Relaxed crystal structures

ZnInOF3 (Amm2), relaxed in r2SCAN+rVV10:
{"group": "Amm2", "cell": {"a": 3.315, "b": 6.883, "c": 6.588}, "sites": [["Zn", "2a", 0, 0, 0], ["In", "2b", 0.5, 0, 0.4621], ["O", "2a", 0, 0, 0.2865], ["F", "2a", 0, 0, 0.6937], ["F", "4e", 0.5, 0.1903, 0.9864]]}

ZnIn2O2F4 (P42/mnm), relaxed in r2SCAN+rVV10:
{"group": "P4_2/mnm", "cell": {"a": 4.719, "c": 10.26}, "sites": [["Zn", "2a", 0, 0, 0], ["In", "4e", 0, 0, 0.3516], ["O", "4f", 0.2864, 0.2864, 0], ["F", "8j", 0.3117, 0.3117, 0.3188]]}

Zn2InOF5 (Pmn21), relaxed in r2SCAN+rVV10:
{"group": "Pmn2_1", "cell": {"a": 9.641, "b": 4.753, "c": 4.771}, "sites": [["In", "2a", 0, 0.2757, 0.02], ["Zn", "4b", 0.341, 0.2572, 0.9761], ["O", "2a", 0, 0.5913, 0.2981], ["F", "2a", 0, 0.9674, 0.7096], ["F", "4b", 0.3292, 0.5542, 0.2894], ["F", "4b", 0.3191, 0.9281, 0.6909]]}

ZnIn2NF5 (Pmn21), relaxed in r2SCAN+rVV10:
{"group": "Pmn2_1", "cell": {"a": 10.425, "b": 4.743, "c": 4.791}, "sites": [["Zn", "2a", 0, 0.2875, 0.03], ["In", "4b", 0.3461, 0.262, 0.9865], ["N", "2a", 0, 0.5994, 0.2701], ["F", "2a", 0, 0.9834, 0.7497], ["F", "4b", 0.3291, 0.5871, 0.2996], ["F", "4b", 0.3015, 0.8945, 0.7407]]}

Zn2InOF5 (P21), relaxed in r2SCAN+rVV10:
{"group": "P2_1", "cell": {"a": 4.689, "b": 4.821, "c": 9.824, "beta": 88.27}, "sites": [["In", "2a", 0.7402, 0.99, 0.7597], ["Zn", "2a", 0.8306, -0.0088, 0.0799], ["Zn", "2a", 0.7506, 0.0013, 0.422], ["O", "2a", 0.0379, 0.3272, 0.0892], ["F", "2a", 0.4859, 0.748, 0.1044], ["F", "2a", 0.0244, 0.3281, 0.7312], ["F", "2a", 0.4303, 0.6924, 0.7285], ["F", "2a", 0.0509, 0.3147, 0.4237], ["F", "2a", 0.4589, 0.6832, 0.4159]]}

AgZnInF6 (R3), relaxed in r2SCAN+rVV10:
{"group": "R3", "cell": {"a": 5.645, "c": 13.707}, "sites": [["Zn", "3a", 0, 0, 0], ["In", "3a", 0, 0, 0.4977], ["Ag", "3a", 0, 0, 0.2481], ["F", "9b", 0.5855, 0.0048, 0.2502], ["F", "9b", 0.416, 0.994, 0.7478]]}

CdZnInOF5 (Pc), relaxed in r2SCAN+rVV10:
{"group": "Pn", "cell": {"a": 10.023, "b": 4.877, "c": 4.863, "beta": 91.32}, "sites": [["In", "2a", 0, 0.2533, 0.98], ["Zn", "2a", 0.3182, 0.2632, 0.9764], ["Cd", "2a", 0.6593, 0.2638, 0.0301], ["O", "2a", 0.6625, 0.6115, 0.2858], ["F", "2a", 0.6573, 0.9539, 0.7073], ["F", "2a", 0.9797, 0.5647, 0.28], ["F", "2a", 0.9656, 0.9124, 0.7106], ["F", "2a", 0.3337, 0.5678, 0.2724], ["F", "2a", 0.3502, 0.9299, 0.7132]]}

Zn2InOF5 (Cmmm), relaxed in r2SCAN+rVV10:
{"group": "Cmmm", "cell": {"a": 6.534, "b": 6.816, "c": 9.785}, "sites": [["Zn", "2a", 0, 0, 0], ["Zn", "2c", 0.5, 0, 0.5], ["Zn", "4k", 0, 0, 0.3423], ["In", "4l", 0, 0.5, 0.157], ["O", "4g", 0.2865, 0, 0], ["F", "8o", 0.3064, 0, 0.3399], ["F", "4j", 0, 0.1974, 0.5], ["F", "8n", 0, 0.1938, 0.1893]]}

CdZnInOF5 (Cmmm), relaxed in r2SCAN+rVV10:
{"group": "Cmmm", "cell": {"a": 6.815, "b": 6.973, "c": 10.03}, "sites": [["Cd", "2a", 0, 0, 0], ["Cd", "2c", 0.5, 0, 0.5], ["Zn", "4k", 0, 0, 0.3393], ["In", "4l", 0, 0.5, 0.1563], ["O", "4g", 0.3025, 0, 0], ["F", "8o", 0.299, 0, 0.3263], ["F", "4j", 0, 0.181, 0.5], ["F", "8n", 0, 0.2005, 0.1976]]}

Zn2InOF5 (Cmm2), relaxed in r2SCAN+rVV10:
{"group": "Cmm2", "cell": {"a": 6.624, "b": 6.829, "c": 9.644}, "sites": [["In", "2a", 0, 0, 0], ["Zn", "2a", 0, 0, 0.3568], ["Zn", "2a", 0, 0, 0.6693], ["In", "2b", 0, 0.5, 0.1678], ["Zn", "2b", 0, 0.5, 0.8502], ["Zn", "2b", 0, 0.5, 0.5185], ["O", "4d", 0.2999, 0, 1.0059], ["F", "4d", 0.3067, 0, 0.3494], ["F", "4d", 0.3034, 0, 0.6732], ["F", "4e", 0, 0.1899, 0.1958], ["F", "4e", 0, 0.1989, 0.8235], ["F", "4e", 0, 0.1985, 0.5089]]}

CdZnInOF5 (Cmm2), relaxed in r2SCAN+rVV10:
{"group": "Cmm2", "cell": {"a": 6.796, "b": 7.045, "c": 9.976}, "sites": [["In", "2a", 0, 0, 0], ["Cd", "2a", 0, 0, 0.3541], ["Zn", "2a", 0, 0, 0.6657], ["In", "2b", 0, 0.5, 0.16], ["Cd", "2b", 0, 0.5, 0.8391], ["Zn", "2b", 0, 0.5, 0.5108], ["O", "4d", 0.2931, 0, 0.0108], ["F", "4d", 0.321, 0, 0.342], ["F", "4d", 0.2961, 0, 0.6544], ["F", "4e", 0, 0.1981, 0.1808], ["F", "4e", 0, 0.182, 0.8215], ["F", "4e", 0, 0.2083, 0.5184]]}

CdZnInOF5 (Pna21), relaxed in r2SCAN+rVV10:
{"group": "Pna2_1", "cell": {"a": 5.419, "b": 5.696, "c": 14.839}, "sites": [["Cd", "4a", 0.7449, 0.4625, 0], ["Zn", "4a", 0.2847, 0.571, 0.1667], ["In", "4a", 0.6772, 0.9116, 0.8171], ["O", "4a", 0.1618, 0.3785, 0.2604], ["F", "4a", 0.4155, 0.3452, 0.0764], ["F", "4a", -0.024, 0.6769, 0.0913], ["F", "4a", 0.5736, 0.1577, 0.9157], ["F", "4a", -0.0272, 0.8282, 0.9162], ["F", "4a", 0.8792, 0.1436, 0.7377]]}

CdZnInOF5 (P21/c), relaxed in r2SCAN+rVV10:
{"group": "P2_1/c", "cell": {"a": 5.318, "b": 15.021, "c": 5.766, "beta": 92.64}, "sites": [["Cd", "4e", 0.7559, -0.0091, 0.2083], ["In", "4e", 0.2769, 0.176, 0.3409], ["Zn", "4e", 0.8142, 0.174, 0.6904], ["O", "4e", 0.1185, 0.2666, 0.1226], ["F", "4e", 0.4258, 0.081, 0.1131], ["F", "4e", -0.0063, 0.0808, 0.4277], ["F", "4e", 0.9127, 0.0806, 0.9216], ["F", "4e", 0.5071, 0.0935, 0.5902], ["F", "4e", 0.6303, 0.2568, 0.8961]]}

CdZnInOF5 (Pca21), relaxed in r2SCAN+rVV10:
{"group": "Pca2_1", "cell": {"a": 5.366, "b": 5.262, "c": 15.465}, "sites": [["Cd", "4a", 0.0023, 0.2346, 0], ["Zn", "4a", 0.0433, 0.3091, 0.3357], ["In", "4a", 0.087, 0.7106, 0.1896], ["O", "4a", 0.1902, 0.4676, 0.7665], ["F", "4a", 0.0852, 0.9498, 0.7384], ["F", "4a", 0.1684, 0.4609, 0.5962], ["F", "4a", 0.1763, 0.5679, 0.9349], ["F", "4a", 0.1846, 0.9409, 0.0842], ["F", "4a", 0.1942, 0.0603, 0.4127]]}
